Relaxed surfaces of ReLu15Bi16O48 (P1)

Miller indices refer to the conventional cell with roughly a = 11.9 Å, b = 11.9 Å, c = 12.1 Å, alpha = 60.5°, beta = 119.5°, gamma = 120.0°. A slab's termination, or an adsorbate's site, needn't be the most stable one. Unless it was free, the lattice is the bulk crystal's, which may come from another functional.

A (001) slab (32 Bi, 30 Lu, 96 O and 2 Re atoms, net moment 2.9 μB), relaxed in r2SCAN with the first 88 atoms held:
160
Lattice="11.8599 0 0 -5.9266 10.3079 0 0 0 34.501" pbc="T T F"
Lu 8.935 1.747 11.896
Lu 2.979 1.764 11.934
Lu -0.021 6.923 11.914
Lu 5.942 6.887 11.941
Bi 5.931 0.073 12.556
Bi 8.9 5.139 12.636
Bi 2.944 5.215 12.617
Bi 0.026 0.082 12.661
O 4.572 2.025 13.547
O 1.926 2.994 13.529
O 7.834 2.97 13.523
O 5.386 5.387 13.506
O 1.604 7.253 13.469
O 2.393 0.237 13.597
O 8.457 0.243 13.561
O 10.484 2.142 13.571
O -0.509 5.398 13.559
O 7.551 7.146 13.596
O -1.032 8.156 13.584
O 4.925 8.156 13.566
Lu 0.045 3.511 14.432
Lu 5.912 3.481 14.377
Lu 2.989 8.613 14.394
Lu -2.958 8.627 14.459
Bi 8.886 1.772 15.048
Bi 2.957 1.801 15.111
Bi 0.065 6.949 15.083
Bi 5.914 6.852 15.114
O 4.309 3.994 15.909
O 0.579 1.917 16.022
O 6.399 2.003 16.009
O 1.284 4.657 16.033
O 7.047 4.72 15.982
O 3.335 6.955 15.978
O 1.358 8.961 15.975
O -1.455 3.826 16.107
O -2.328 7.119 16.071
O -4.559 8.848 16.091
O 4.009 9.769 16.084
O -1.949 9.91 16.06
Lu 0.007 0.019 16.918
Lu 5.919 0.085 16.879
Lu -2.908 5.213 16.918
Re 3.033 5.188 16.971
Bi 5.903 3.611 17.53
Bi 0.115 3.469 17.58
Bi -2.945 8.617 17.617
Bi 2.909 8.61 17.551
O 4.672 5.659 18.045
O 2.826 3.567 18.18
O 1.827 6.132 18.349
O 1.606 0.304 18.527
O 7.619 0.301 18.454
O 10.866 1.359 18.506
O 8.282 3.706 18.515
O 7.852 6.475 18.491
O -0.454 8.788 18.486
O 5.314 8.867 18.531
O 4.948 1.233 18.552
O -1.369 5.44 18.58
Lu 8.917 1.8 19.349
Lu 5.856 6.913 19.309
Lu 3.02 1.715 19.356
Lu 0.02 6.887 19.37
Bi 6.01 0.018 20.044
Bi -0.01 0.033 20.079
Bi 2.707 4.913 20.123
Bi 8.845 5.221 20.07
O 6.425 5.396 20.896
O 7.052 8.168 20.933
O 3.6 0.236 20.974
O 9.444 0.276 20.978
O 1.389 1.98 21.011
O 7.297 2.074 20.961
O 3.986 2.994 20.999
O 9.945 3.051 20.984
O -1.55 7.219 20.973
O 4.434 7.348 20.998
O 1.101 8.129 20.957
O 0.598 5.459 21.107
Lu 5.919 3.514 21.824
Lu -2.911 8.646 21.806
Lu 2.993 8.663 21.844
Lu 0.023 3.478 21.851
Bi 2.981 1.73 22.547
Bi 8.884 1.806 22.527
Bi 5.945 6.972 22.466
Bi 0.04 6.981 22.571
Bi 8.881 1.738 7.741
Bi 0.053 6.891 7.744
Bi 2.964 1.759 8.239
Bi 5.927 6.915 8.15
O 5.284 1.786 8.515
O 1.713 3.726 8.555
O 4.916 4.909 8.574
O -3.709 6.965 8.618
O -0.916 8.515 8.629
O -4.058 10.019 8.583
O 8.029 0.065 8.704
O 10.734 1.818 8.695
O 7.936 3.39 8.692
O 1.925 7.009 8.705
O 4.7 8.773 8.655
O -0.866 5.269 8.763
Lu 11.805 0.076 9.504
Lu 2.972 5.21 9.473
Lu 0.051 10.29 9.468
Lu -2.922 5.179 9.556
Bi 5.928 3.374 9.843
Bi -3.064 8.601 9.906
Bi 0.093 3.605 9.987
Bi 3.009 8.671 10.037
O 10.218 0.144 11.133
O 4.359 0.291 11.051
O 6.968 1.326 11.069
O 0.945 1.367 11.107
O 3.577 3.72 11.079
O 9.579 3.676 11.116
O 1.278 5.331 11.077
O 7.3 5.388 11.082
O -2.003 6.477 11.149
O 3.913 6.567 11.063
O 0.645 8.839 11.089
O 6.639 8.843 11.096
O 7.591 3.856 23.312
O -0.511 1.919 23.358
O 5.437 1.901 23.401
O -1.072 4.749 23.412
O -3.453 7.123 23.39
O -1.283 8.945 23.374
O 4.655 9 23.42
O -3.977 9.924 23.357
O 1.9 9.925 23.372
O 1.636 3.827 23.462
O 4.864 4.715 23.469
O 2.484 7.119 23.487
Lu 5.919 0.005 24.413
Lu 0.133 0.07 24.399
Lu -2.973 5.29 24.393
Lu 3.002 5.22 24.616
Bi 0.095 3.46 24.95
Bi 5.972 3.582 24.933
Bi -2.921 8.637 24.971
Bi 2.939 8.633 24.955
O 1.341 1.594 25.558
O 6.982 5.563 25.587
O 0.718 8.501 25.596
O 4.266 0.321 25.825
O -1.866 6.589 25.814
O 6.636 8.767 25.803
O 3.821 3.6 25.88
O 1.179 5.335 25.863
O 4.001 6.751 25.867
O 9.111 3.484 25.982
O 10.395 0.812 26.075
O 7.324 1.108 26.062
Re 8.935 1.749 26.224
Lu 5.912 7.009 26.447
Lu 3.101 1.811 26.471
Lu 0.009 6.853 26.473
